Relaxed structures from a DFT study of Si on Ga's site next to a vacancy of In in InGaZnO4 (P2/m)

They can include metastable forms and reference structures, such as a clean host or a free molecule. Learned potentials proposed many of the starting structures, and made any amorphous part.

A periodic cell (Ga23In23O96SiZn24, charge -1, net moment 1 μB), relaxed in HSE06:
167
Lattice="-9.4983 3.2922 -8.6329 -2.0037 -9.8765 8.6329 -7.7547 6.5843 8.6329" pbc="T T T"
O -11.425 4.878 -5.437
O -8.611 3.289 -5.323
In -7.647 1.685 -4.208
In -10.482 3.214 -4.215
O -6.652 0.003 -3.299
O -12.399 3.301 -3.256
O -9.422 -1.819 -3.123
O -9.399 1.815 -3.08
Ga -9.541 -1.655 -1.272
Zn -12.421 -0.021 -1.326
Zn -6.664 -0.019 -1.297
Zn -12.454 3.297 -1.282
Zn -6.674 3.291 -1.297
Zn -12.453 6.59 -1.338
Ga -15.321 8.246 -1.276
Ga -9.526 1.64 -1.229
Ga -3.781 1.613 -1.234
Ga -9.557 4.943 -1.238
O -10.477 -3.305 -0.978
O -4.675 -0.053 -1.007
O -10.438 -0.009 -0.994
O -10.473 3.303 -0.972
O -7.692 -1.642 -0.887
O -7.659 1.628 -0.862
O -13.467 1.654 -0.874
O -13.486 4.959 -0.908
O -9.556 -4.978 0.949
O -9.519 1.643 0.948
O -3.797 1.611 0.946
O -15.353 4.978 0.908
O -9.538 4.964 0.935
O -15.307 8.228 0.915
O -6.782 -3.305 1.034
O -9.531 -1.663 0.965
O -12.552 -3.354 1.092
O -3.54 -1.649 1.05
O -1.161 -0.24 1.083
O -12.545 -0.017 1.051
O -6.733 -0.03 1.069
O -12.574 3.313 1.073
O -6.775 3.303 1.056
O -12.567 6.599 1.062
Ga -13.45 -1.676 1.233
Ga -13.463 1.634 1.222
Ga -7.666 1.629 1.227
Ga -13.501 4.956 1.238
Zn -16.417 6.628 1.158
Zn -10.581 -6.614 1.34
Ga -7.711 -4.944 1.251
Zn -10.56 -3.307 1.309
Zn -4.789 -3.264 1.305
Ga -7.693 -1.655 1.251
Zn -10.557 -0.012 1.293
Zn -10.563 3.299 1.275
Zn -4.762 -0.05 1.364
Si -1.978 -1.627 1.567
O -7.705 -4.941 3.189
O -13.448 -1.66 3.191
O -7.701 -1.648 3.202
O -2.035 -1.501 3.179
O -13.461 1.624 3.179
O -7.675 1.623 3.172
O -13.527 4.954 3.178
O -7.688 4.952 3.163
O -16.195 6.591 3.175
O -13.493 8.254 3.205
O -10.597 -3.297 3.31
O -4.876 -3.268 3.266
O -10.613 -0.005 3.303
O -4.837 -0.033 3.347
O -16.338 3.29 3.302
O -10.608 3.294 3.268
O -4.83 3.27 3.308
O -10.614 6.615 3.276
In -12.521 3.279 4.234
In -6.739 -6.572 4.342
In -9.63 -4.937 4.314
In -3.808 -4.889 4.299
In -12.501 -3.317 4.288
In -6.735 -3.297 4.318
In -15.374 -1.656 4.304
In -9.624 -1.646 4.317
In -12.505 -0.005 4.323
In -6.749 -0.009 4.332
In -15.399 1.644 4.321
In -9.628 1.641 4.259
In -3.86 1.616 4.321
In -6.741 3.292 4.259
In -9.632 4.954 4.262
In -12.53 6.605 4.251
In -3.85 -1.691 4.391
In -15.404 4.9 4.42
O -8.644 3.283 5.228
O -2.904 -6.601 5.339
O -14.399 -3.306 5.312
O -8.649 -3.292 5.321
O -14.412 -0.009 5.315
O -8.667 0.022 5.328
O -14.361 3.247 5.338
O -11.614 4.943 5.315
O -8.623 -6.546 5.351
O -5.82 -4.947 5.45
O -3.151 -3.305 5.43
O -11.563 -1.656 5.429
O -17.32 1.635 5.437
O -11.54 1.674 5.445
O -5.809 1.668 5.445
O -5.796 -8.257 5.456
O -11.556 -4.921 5.46
O -5.842 -1.639 5.463
Zn -8.733 3.324 7.184
Ga -11.533 4.941 7.211
Zn -8.706 6.554 7.225
Zn -2.942 -6.614 7.308
Zn -8.689 -3.287 7.306
Zn -14.455 0.003 7.306
Zn -8.701 0.024 7.329
Zn -14.449 3.293 7.326
Ga -5.786 -4.95 7.375
Ga -5.805 -1.652 7.395
Ga -11.563 -1.634 7.372
Ga -17.326 1.649 7.367
Ga -11.561 1.677 7.394
Ga -5.827 1.651 7.377
O -9.733 4.939 7.402
O -12.471 0.014 7.541
O -6.686 -6.612 7.608
O -12.48 -3.28 7.608
O -6.705 -3.308 7.605
O -18.256 0.001 7.61
O -6.711 0.004 7.577
O -6.777 3.309 7.61
O -12.45 3.363 7.621
O -9.712 -4.94 7.714
O -15.489 -1.646 7.684
O -9.723 -1.64 7.674
O -15.484 1.645 7.706
O -3.936 -8.29 7.772
O -3.959 -4.99 7.77
O -9.697 1.72 7.757
O -11.545 -1.611 9.546
O -11.603 1.655 9.48
O -5.803 -4.946 9.588
O -5.816 -1.639 9.568
O -8.785 0.027 9.589
O -8.795 -3.269 9.656
O -14.555 -0.009 9.663
O -8.953 3.54 9.779
Ga -3.966 -8.294 9.897
Zn -6.8 -6.596 9.948
Ga -9.696 -4.923 9.855
Zn -12.57 -3.266 9.921
Zn -6.815 -3.295 9.943
Ga -15.476 -1.639 9.89
Ga -9.698 -1.613 9.868
Ga -9.763 1.667 9.875
Zn -12.577 0.015 9.976
Zn -6.825 0.009 9.964
O -9.83 1.486 11.706
O -9.685 -1.62 11.795
O -6.851 -3.303 11.936
O -12.626 0.018 11.95
In -8.754 -3.26 12.909
In -11.617 -1.614 12.907
In -8.764 0.117 12.93
O -10.654 -3.272 13.884
O -7.825 -4.941 14.061

A periodic cell (Ga23In23O96SiZn24, charge -2), relaxed in HSE06:
167
Lattice="-9.4983 3.2922 -8.6329 -2.0037 -9.8765 8.6329 -7.7547 6.5843 8.6329" pbc="T T T"
O -11.432 4.876 -5.428
O -8.633 3.301 -5.345
In -7.694 1.604 -4.292
In -10.48 3.204 -4.214
O -6.602 0.003 -3.269
O -12.398 3.292 -3.25
O -9.406 -1.871 -3.094
O -9.384 1.86 -3.049
Ga -9.539 -1.66 -1.267
Zn -12.419 -0.029 -1.322
Zn -6.659 -0.018 -1.307
Zn -12.449 3.29 -1.275
Zn -6.687 3.268 -1.342
Zn -12.443 6.592 -1.327
Ga -9.52 1.644 -1.218
Ga -3.784 1.612 -1.231
Ga -9.551 4.94 -1.239
Ga -15.318 8.24 -1.236
O -10.488 -3.307 -0.954
O -4.666 -0.055 -0.981
O -10.435 -0.01 -0.988
O -7.692 -1.634 -0.854
O -13.469 1.643 -0.879
O -10.471 3.309 -0.949
O -13.47 4.955 -0.926
O -7.654 1.623 -0.832
O -9.546 -4.977 0.946
O -15.33 4.95 0.87
O -9.528 4.968 0.944
O -15.282 8.247 0.87
O -9.535 -1.664 0.982
O -9.519 1.64 0.961
O -3.802 1.617 0.959
O -12.553 6.601 1.029
O -12.558 -3.356 1.107
O -6.78 -3.301 1.053
O -3.544 -1.657 1.054
O -1.171 -0.245 1.085
O -12.547 -0.024 1.051
O -6.731 -0.029 1.096
O -12.565 3.299 1.052
O -6.775 3.303 1.08
Ga -7.704 -4.937 1.249
Ga -13.457 -1.681 1.24
Ga -13.463 1.63 1.219
Ga -7.663 1.629 1.239
Ga -13.485 4.953 1.232
Zn -10.58 -6.619 1.326
Zn -10.561 -3.312 1.31
Zn -4.794 -3.263 1.305
Ga -7.693 -1.653 1.252
Zn -10.558 -0.012 1.299
Zn -10.558 3.301 1.282
Zn -4.759 -0.052 1.368
Zn -16.345 6.623 1.351
Si -1.978 -1.639 1.57
O -7.706 -4.946 3.188
O -13.454 -1.657 3.197
O -7.705 -1.65 3.21
O -2.049 -1.499 3.181
O -13.461 1.626 3.173
O -7.677 1.626 3.188
O -13.465 4.942 3.152
O -7.685 4.952 3.18
O -16.129 6.596 3.224
O -13.433 8.266 3.18
O -10.598 -3.304 3.312
O -4.879 -3.272 3.27
O -10.615 -0.004 3.309
O -16.359 3.28 3.279
O -10.603 3.293 3.273
O -4.831 3.274 3.328
O -10.606 6.613 3.28
O -4.837 -0.033 3.355
In -12.53 3.294 4.231
In -12.535 6.603 4.249
In -6.751 -6.588 4.341
In -9.636 -4.963 4.31
In -3.817 -4.897 4.302
In -12.502 -3.319 4.287
In -6.743 -3.306 4.315
In -9.627 -1.654 4.316
In -15.378 -1.647 4.329
In -12.508 0.002 4.323
In -6.75 -0.01 4.34
In -9.63 1.644 4.273
In -3.863 1.615 4.34
In -15.404 1.671 4.321
In -6.74 3.293 4.291
In -15.451 4.985 4.325
In -9.631 4.952 4.278
In -3.852 -1.696 4.395
O -8.646 3.283 5.25
O -8.649 -6.595 5.316
O -2.907 -6.605 5.345
O -14.392 -3.303 5.317
O -8.656 -3.308 5.32
O -14.411 0.013 5.316
O -8.673 0.015 5.331
O -14.384 3.297 5.298
O -11.601 4.945 5.322
O -3.158 -3.314 5.435
O -11.564 -1.654 5.427
O -17.323 1.636 5.442
O -11.549 1.681 5.443
O -5.783 -8.258 5.466
O -5.831 -4.957 5.451
O -11.559 -4.919 5.462
O -5.846 -1.65 5.462
O -5.808 1.659 5.458
Zn -8.708 3.331 7.226
Ga -11.532 4.941 7.214
Zn -8.709 6.554 7.235
Zn -2.946 -6.618 7.312
Zn -8.693 -3.298 7.305
Zn -14.452 0.019 7.31
Zn -8.704 0.024 7.333
Zn -14.461 3.32 7.273
Ga -5.796 -4.959 7.377
Ga -5.808 -1.66 7.394
Ga -11.559 -1.632 7.37
Ga -17.326 1.655 7.37
Ga -11.561 1.684 7.393
Ga -5.825 1.654 7.409
O -9.733 4.939 7.409
O -12.462 0.017 7.536
O -6.7 -6.618 7.606
O -12.465 -3.28 7.608
O -6.71 -3.316 7.603
O -18.261 0.011 7.612
O -6.716 -0.008 7.568
O -6.765 3.307 7.609
O -12.462 3.366 7.612
O -9.706 -4.957 7.711
O -15.468 -1.636 7.659
O -9.72 -1.647 7.672
O -15.481 1.67 7.693
O -9.699 1.72 7.749
O -3.94 -8.289 7.784
O -3.968 -4.997 7.774
O -11.542 -1.605 9.548
O -11.6 1.664 9.475
O -5.809 -4.951 9.592
O -5.816 -1.65 9.562
O -14.542 0.006 9.638
O -8.791 0.029 9.582
O -8.796 -3.271 9.658
O -8.956 3.535 9.775
Ga -3.971 -8.3 9.908
Ga -9.691 -4.928 9.87
Zn -12.564 -3.264 9.928
Ga -15.458 -1.632 9.888
Ga -9.697 -1.611 9.876
Zn -6.825 0.006 9.95
Ga -9.755 1.683 9.878
Zn -6.809 -6.597 9.967
Zn -6.817 -3.299 9.955
Zn -12.569 0.024 9.98
O -9.854 1.464 11.704
O -9.686 -1.625 11.8
O -6.85 -3.299 11.945
O -12.628 0.018 11.952
In -8.752 -3.26 12.925
In -11.619 -1.615 12.911
In -8.763 0.125 12.934
O -10.655 -3.269 13.894
O -7.824 -4.934 14.079

A periodic cell (Ga23In23O96SiZn24, charge -1, net moment 1 μB), relaxed in DD-r2SCAN (24.7% exact exchange):
167
Lattice="-9.4467 3.2725 -8.5453 -1.9887 -9.8174 8.5453 -7.7065 6.545 8.5453" pbc="T T T"
O -11.356 4.842 -5.378
O -8.563 3.266 -5.267
In -7.602 1.674 -4.157
In -10.422 3.192 -4.164
O -6.613 0.002 -3.254
O -12.329 3.28 -3.212
O -9.371 -1.808 -3.075
O -9.347 1.796 -3.039
Zn -12.345 -0.023 -1.292
Zn -6.624 -0.019 -1.269
Zn -12.379 3.274 -1.253
Zn -6.633 3.271 -1.268
Zn -12.377 6.546 -1.307
Ga -9.488 -1.646 -1.238
Ga -9.473 1.627 -1.201
Ga -3.76 1.603 -1.207
Ga -9.502 4.91 -1.211
Ga -15.234 8.193 -1.247
O -10.417 -3.287 -0.954
O -4.648 -0.053 -0.981
O -10.376 -0.009 -0.966
O -10.412 3.28 -0.952
O -7.647 -1.634 -0.869
O -13.388 1.642 -0.858
O -13.408 4.926 -0.891
O -7.616 1.618 -0.846
O -9.497 -4.95 0.949
O -3.771 1.599 0.947
O -15.262 4.948 0.907
O -9.479 4.932 0.935
O -15.218 8.172 0.914
O -6.741 -3.288 1.029
O -9.472 -1.655 0.963
O -3.516 -1.642 1.029
O -12.472 -0.018 1.048
O -9.461 1.634 0.953
O -12.478 -3.335 1.089
O -1.151 -0.241 1.068
O -6.694 -0.031 1.063
O -12.5 3.291 1.071
O -6.734 3.282 1.052
Zn -16.327 6.582 1.148
O -12.492 6.556 1.058
Ga -7.662 -4.917 1.24
Ga -13.368 -1.668 1.227
Ga -7.645 -1.647 1.242
Ga -13.382 1.622 1.216
Ga -7.618 1.618 1.22
Ga -13.422 4.924 1.23
Zn -10.522 -6.577 1.321
Zn -10.499 -3.288 1.298
Zn -4.761 -3.244 1.289
Zn -4.735 -0.054 1.344
Zn -10.495 -0.012 1.284
Zn -10.502 3.278 1.268
Si -1.963 -1.622 1.546
O -2.021 -1.496 3.149
O -7.626 1.611 3.146
O -7.642 4.921 3.14
O -7.656 -4.914 3.162
O -4.843 -3.249 3.236
O -13.367 -1.652 3.166
O -7.653 -1.641 3.174
O -13.381 1.611 3.155
O -10.545 3.275 3.244
O -13.451 4.923 3.154
O -16.107 6.548 3.152
O -13.415 8.202 3.177
O -10.532 -3.279 3.281
O -10.549 -0.008 3.276
O -4.804 -0.038 3.312
O -4.799 3.249 3.279
O -16.24 3.269 3.275
O -10.55 6.572 3.251
In -9.569 1.629 4.222
In -12.447 3.259 4.2
In -6.699 3.271 4.225
In -9.574 4.923 4.239
In -12.455 6.563 4.217
In -6.696 -6.535 4.305
In -9.572 -4.91 4.277
In -3.782 -4.863 4.263
In -12.426 -3.301 4.253
In -6.692 -3.28 4.282
In -15.282 -1.648 4.27
In -9.565 -1.639 4.282
In -12.43 -0.007 4.291
In -6.704 -0.012 4.294
In -15.307 1.631 4.287
In -3.834 1.603 4.281
In -3.823 -1.683 4.357
In -15.312 4.868 4.389
O -8.589 3.259 5.187
O -2.886 -6.565 5.296
O -8.57 -6.509 5.309
O -14.312 -3.29 5.27
O -8.594 -3.276 5.278
O -14.325 -0.012 5.276
O -8.612 0.02 5.284
O -14.274 3.224 5.298
O -11.548 4.912 5.277
O -5.76 -8.21 5.412
O -11.485 -4.896 5.415
O -5.78 -4.919 5.405
O -3.125 -3.289 5.388
O -11.492 -1.65 5.386
O -5.803 -1.632 5.418
O -17.218 1.626 5.395
O -11.471 1.662 5.4
O -5.77 1.655 5.398
Zn -8.676 3.3 7.129
Zn -2.92 -6.576 7.25
Zn -8.632 -3.27 7.248
Ga -11.463 4.909 7.162
Zn -8.649 6.513 7.172
Ga -5.749 -4.921 7.316
Ga -11.492 -1.627 7.313
Ga -5.768 -1.644 7.334
Zn -14.366 -0.001 7.251
Zn -8.644 0.022 7.267
Ga -17.224 1.638 7.309
Ga -5.789 1.638 7.314
Ga -11.492 1.664 7.331
Zn -14.36 3.27 7.27
O -9.672 4.908 7.326
O -6.642 -6.573 7.543
O -12.403 -3.264 7.542
O -6.661 -3.29 7.539
O -18.144 -0.002 7.547
O -12.394 0.011 7.478
O -6.667 0.002 7.511
O -6.733 3.285 7.537
O -9.653 -4.912 7.643
O -15.396 -1.641 7.616
O -9.662 -1.632 7.605
O -15.392 1.632 7.636
O -12.374 3.339 7.557
O -3.911 -8.242 7.701
O -3.932 -4.962 7.699
O -9.638 1.705 7.683
O -11.527 1.643 9.394
O -5.762 -4.918 9.501
O -11.471 -1.605 9.459
O -5.776 -1.631 9.481
O -8.728 0.025 9.498
O -8.739 -3.251 9.564
O -14.466 -0.013 9.568
O -8.896 3.513 9.672
Ga -3.934 -8.247 9.798
Zn -6.757 -6.559 9.847
Ga -9.634 -4.895 9.761
Zn -6.772 -3.278 9.844
Zn -12.494 -3.25 9.824
Ga -15.382 -1.632 9.79
Ga -9.634 -1.605 9.769
Ga -9.697 1.656 9.775
Zn -12.5 0.013 9.872
Zn -6.781 0.007 9.864
O -9.762 1.481 11.594
O -9.621 -1.61 11.681
O -6.805 -3.286 11.821
O -12.546 0.017 11.832
In -8.697 -3.242 12.786
In -11.543 -1.607 12.783
In -8.707 0.114 12.81
O -10.584 -3.252 13.757
O -7.773 -4.912 13.931

A periodic cell (Ga23In23O96SiZn24, charge -2), relaxed in DD-r2SCAN (24.7% exact exchange):
167
Lattice="-9.4467 3.2725 -8.5453 -1.9887 -9.8174 8.5453 -7.7065 6.545 8.5453" pbc="T T T"
O -11.365 4.84 -5.371
O -8.586 3.281 -5.291
In -7.65 1.592 -4.247
In -10.421 3.181 -4.165
O -6.566 0.002 -3.226
O -12.328 3.271 -3.208
O -9.353 -1.859 -3.05
O -9.332 1.843 -3.01
Zn -12.343 -0.031 -1.289
Zn -6.621 -0.018 -1.28
Zn -6.648 3.247 -1.313
Zn -12.368 6.548 -1.299
Ga -9.486 -1.65 -1.235
Ga -9.467 1.632 -1.193
Ga -3.764 1.602 -1.205
Zn -12.374 3.267 -1.248
Ga -9.496 4.907 -1.213
Ga -15.23 8.188 -1.212
O -4.641 -0.054 -0.957
O -10.374 -0.009 -0.962
O -10.428 -3.287 -0.934
O -13.391 1.631 -0.865
O -10.41 3.286 -0.932
O -13.392 4.922 -0.911
O -7.649 -1.624 -0.837
O -7.613 1.612 -0.816
O -9.489 -4.948 0.943
O -15.238 4.916 0.868
O -9.471 4.936 0.942
O -15.192 8.196 0.869
O -6.74 -3.283 1.046
O -9.478 -1.655 0.981
O -3.52 -1.649 1.029
O -12.474 -0.026 1.046
O -9.462 1.631 0.967
O -3.776 1.606 0.959
O -12.492 3.277 1.05
O -12.48 6.559 1.024
O -12.485 -3.337 1.102
O -1.161 -0.245 1.067
O -6.692 -0.029 1.091
O -6.735 3.282 1.075
Ga -7.657 -4.909 1.237
Ga -13.376 -1.673 1.233
Ga -7.646 -1.645 1.243
Ga -13.382 1.619 1.213
Ga -7.617 1.618 1.231
Ga -13.406 4.921 1.222
Zn -10.522 -6.58 1.306
Zn -10.5 -3.293 1.299
Zn -4.767 -3.243 1.288
Zn -4.733 -0.055 1.348
Zn -10.497 -0.012 1.289
Zn -10.498 3.28 1.275
Zn -16.256 6.578 1.327
Si -1.963 -1.634 1.546
O -2.037 -1.494 3.147
O -13.381 1.614 3.148
O -13.389 4.911 3.126
O -7.658 -4.919 3.16
O -4.847 -3.253 3.238
O -13.374 -1.649 3.171
O -7.658 -1.642 3.182
O -7.629 1.614 3.162
O -10.54 3.275 3.25
O -7.64 4.922 3.155
O -16.038 6.554 3.189
O -13.355 8.215 3.151
O -10.534 -3.286 3.283
O -10.553 -0.006 3.282
O -4.805 -0.038 3.32
O -16.262 3.257 3.251
O -4.801 3.253 3.298
O -10.543 6.569 3.253
In -9.572 1.633 4.236
In -12.456 3.274 4.199
In -12.46 6.561 4.214
In -6.71 -6.551 4.305
In -9.578 -4.937 4.274
In -3.793 -4.87 4.264
In -12.427 -3.303 4.251
In -6.7 -3.289 4.278
In -15.287 -1.64 4.294
In -9.569 -1.647 4.281
In -12.434 0 4.289
In -6.707 -0.013 4.301
In -3.838 1.602 4.3
In -15.313 1.659 4.287
In -6.699 3.272 4.253
In -9.575 4.921 4.256
In -15.36 4.954 4.287
In -3.826 -1.688 4.359
O -8.591 3.258 5.209
O -8.597 -6.559 5.272
O -2.889 -6.568 5.301
O -14.306 -3.287 5.273
O -8.603 -3.292 5.276
O -14.325 0.011 5.275
O -8.62 0.012 5.286
O -14.3 3.277 5.257
O -11.537 4.915 5.285
O -5.747 -8.211 5.421
O -11.49 -4.893 5.416
O -5.792 -4.929 5.405
O -3.134 -3.298 5.392
O -11.495 -1.648 5.383
O -5.808 -1.643 5.416
O -17.223 1.626 5.398
O -5.771 1.646 5.41
O -11.481 1.669 5.398
Zn -8.637 -3.281 7.247
Zn -14.374 3.299 7.217
Zn -8.651 3.308 7.172
Ga -11.464 4.91 7.166
Zn -8.652 6.514 7.18
Zn -2.924 -6.579 7.252
Ga -5.759 -4.93 7.316
Ga -5.772 -1.652 7.332
Ga -11.49 -1.626 7.31
Zn -14.363 0.017 7.253
Zn -8.648 0.022 7.269
Ga -17.225 1.645 7.31
Ga -5.788 1.64 7.343
Ga -11.492 1.671 7.329
O -9.672 4.908 7.328
O -6.658 -6.579 7.54
O -12.389 -3.264 7.541
O -6.667 -3.298 7.536
O -18.15 0.009 7.546
O -12.386 0.014 7.471
O -6.672 -0.011 7.499
O -12.389 3.342 7.547
O -6.721 3.283 7.544
O -9.647 -4.929 7.64
O -15.376 -1.631 7.588
O -9.661 -1.64 7.601
O -15.389 1.658 7.621
O -3.916 -8.24 7.712
O -3.942 -4.969 7.702
O -9.641 1.706 7.674
O -11.525 1.652 9.389
O -5.77 -4.923 9.503
O -11.47 -1.599 9.46
O -5.777 -1.643 9.473
O -14.454 0.004 9.542
O -8.735 0.028 9.489
O -8.742 -3.254 9.565
O -8.898 3.509 9.663
Ga -3.939 -8.253 9.807
Ga -9.63 -4.9 9.774
Zn -12.489 -3.248 9.829
Ga -15.364 -1.626 9.787
Ga -9.634 -1.603 9.775
Zn -6.783 0.004 9.849
Ga -9.689 1.671 9.776
Zn -6.766 -6.56 9.864
Zn -6.775 -3.281 9.855
Zn -12.493 0.022 9.875
O -9.787 1.459 11.589
O -9.624 -1.615 11.684
O -6.804 -3.282 11.829
O -12.55 0.016 11.833
In -8.696 -3.241 12.801
In -11.546 -1.608 12.785
In -8.707 0.123 12.811
O -10.586 -3.248 13.765
O -7.774 -4.906 13.947

A periodic cell (Ga23In23O96SiZn24, charge -2), relaxed in r2SCAN:
167
Lattice="-9.5138 3.2959 -8.5977 -2.0024 -9.8877 8.5977 -7.7605 6.5918 8.5977" pbc="T T T"
O -11.445 4.873 -5.405
O -8.649 3.303 -5.33
In -7.706 1.603 -4.277
In -10.495 3.203 -4.188
O -6.615 0.003 -3.243
O -12.416 3.294 -3.221
O -9.425 -1.863 -3.068
O -9.402 1.846 -3.03
Zn -12.432 -0.032 -1.297
Zn -6.667 -0.018 -1.289
Zn -12.463 3.29 -1.252
Zn -6.695 3.269 -1.319
Zn -12.456 6.595 -1.303
Ga -9.555 -1.661 -1.24
Ga -9.534 1.644 -1.199
Ga -3.792 1.612 -1.208
Ga -9.564 4.942 -1.216
Ga -15.34 8.246 -1.214
O -4.678 -0.057 -0.955
O -10.454 -0.008 -0.962
O -10.509 -3.311 -0.934
O -13.484 1.642 -0.87
O -10.489 3.309 -0.934
O -13.485 4.957 -0.913
O -7.699 -1.635 -0.843
O -7.662 1.623 -0.823
O -9.558 -4.983 0.945
O -15.349 4.949 0.874
O -9.54 4.971 0.943
O -15.302 8.254 0.875
O -6.782 -3.306 1.047
O -9.546 -1.667 0.98
O -3.54 -1.661 1.031
O -12.558 -0.026 1.046
O -9.529 1.643 0.968
O -3.805 1.617 0.961
O -12.562 6.605 1.026
O -12.569 -3.361 1.106
O -1.167 -0.251 1.069
O -6.733 -0.03 1.092
O -12.574 3.299 1.052
O -6.777 3.305 1.077
Ga -7.709 -4.944 1.239
Ga -13.47 -1.685 1.238
Ga -7.698 -1.656 1.246
Ga -13.476 1.629 1.217
Ga -7.668 1.628 1.236
Ga -13.499 4.955 1.226
Zn -10.598 -6.626 1.311
Zn -10.575 -3.317 1.303
Zn -4.799 -3.263 1.293
Zn -10.57 -0.012 1.291
Zn -10.571 3.304 1.28
Zn -16.371 6.624 1.333
Zn -4.764 -0.059 1.353
Si -1.974 -1.645 1.559
O -13.488 4.947 3.142
O -7.712 -4.955 3.175
O -13.47 -1.66 3.188
O -7.712 -1.654 3.198
O -2.048 -1.511 3.17
O -13.478 1.624 3.165
O -7.683 1.624 3.178
O -7.696 4.957 3.172
O -16.169 6.6 3.206
O -13.452 8.274 3.167
O -10.608 -3.309 3.295
O -4.878 -3.275 3.252
O -10.627 -0.006 3.293
O -4.838 -0.04 3.334
O -16.376 3.281 3.267
O -10.613 3.299 3.263
O -4.833 3.276 3.311
O -10.616 6.615 3.267
In -12.545 3.298 4.223
In -12.548 6.608 4.238
In -6.757 -6.598 4.332
In -9.646 -4.972 4.299
In -3.819 -4.903 4.291
In -12.515 -3.327 4.277
In -6.747 -3.313 4.302
In -15.395 -1.652 4.323
In -9.637 -1.658 4.307
In -12.521 0 4.317
In -6.754 -0.013 4.329
In -9.639 1.644 4.261
In -3.865 1.613 4.326
In -15.421 1.671 4.316
In -6.746 3.295 4.278
In -15.47 4.991 4.312
In -9.643 4.956 4.289
In -3.852 -1.701 4.389
O -8.65 3.279 5.248
O -8.659 -6.607 5.309
O -2.91 -6.612 5.338
O -14.407 -3.311 5.313
O -8.663 -3.315 5.315
O -14.427 0.011 5.316
O -8.681 0.012 5.326
O -14.401 3.302 5.296
O -11.623 4.95 5.319
O -5.83 -4.963 5.441
O -3.14 -3.322 5.426
O -11.575 -1.66 5.419
O -17.345 1.639 5.435
O -11.561 1.683 5.434
O -5.811 1.659 5.446
O -5.787 -8.27 5.456
O -11.57 -4.929 5.452
O -5.848 -1.656 5.451
Zn -8.713 3.333 7.221
Ga -11.543 4.945 7.215
Zn -8.714 6.56 7.227
Zn -2.946 -6.627 7.297
Zn -8.699 -3.305 7.293
Zn -14.464 0.017 7.302
Zn -8.71 0.023 7.317
Zn -14.474 3.324 7.264
Ga -5.801 -4.966 7.366
Ga -5.814 -1.664 7.381
Ga -11.572 -1.637 7.36
Ga -17.348 1.656 7.361
Ga -11.574 1.684 7.378
Ga -5.831 1.651 7.392
O -9.737 4.944 7.359
O -12.477 0.015 7.521
O -6.725 -0.011 7.549
O -6.711 -6.627 7.59
O -12.481 -3.287 7.592
O -6.72 -3.322 7.588
O -15.482 -1.643 7.64
O -18.286 0.009 7.601
O -6.775 3.306 7.601
O -12.48 3.368 7.603
O -9.711 -4.965 7.688
O -3.966 -5.005 7.749
O -9.726 -1.652 7.652
O -15.494 1.671 7.671
O -9.705 1.721 7.725
O -3.939 -8.3 7.761
O -11.608 1.664 9.447
O -5.82 -1.655 9.529
O -11.554 -1.611 9.515
O -8.79 0.028 9.542
O -5.813 -4.958 9.556
O -8.797 -3.278 9.619
O -14.549 0.004 9.594
O -8.957 3.539 9.716
Ga -9.696 -4.936 9.831
Ga -15.47 -1.637 9.84
Ga -9.7 -1.615 9.83
Ga -9.755 1.685 9.836
Ga -3.966 -8.312 9.865
Zn -6.813 -6.607 9.921
Zn -12.575 -3.272 9.888
Zn -6.822 -3.305 9.912
Zn -12.58 0.023 9.933
Zn -6.83 0.003 9.909
O -9.85 1.48 11.662
O -9.69 -1.624 11.752
O -6.851 -3.305 11.895
O -12.637 0.018 11.899
In -8.757 -3.264 12.877
In -11.627 -1.618 12.862
In -8.768 0.124 12.891
O -10.658 -3.267 13.855
O -7.829 -4.941 14.037
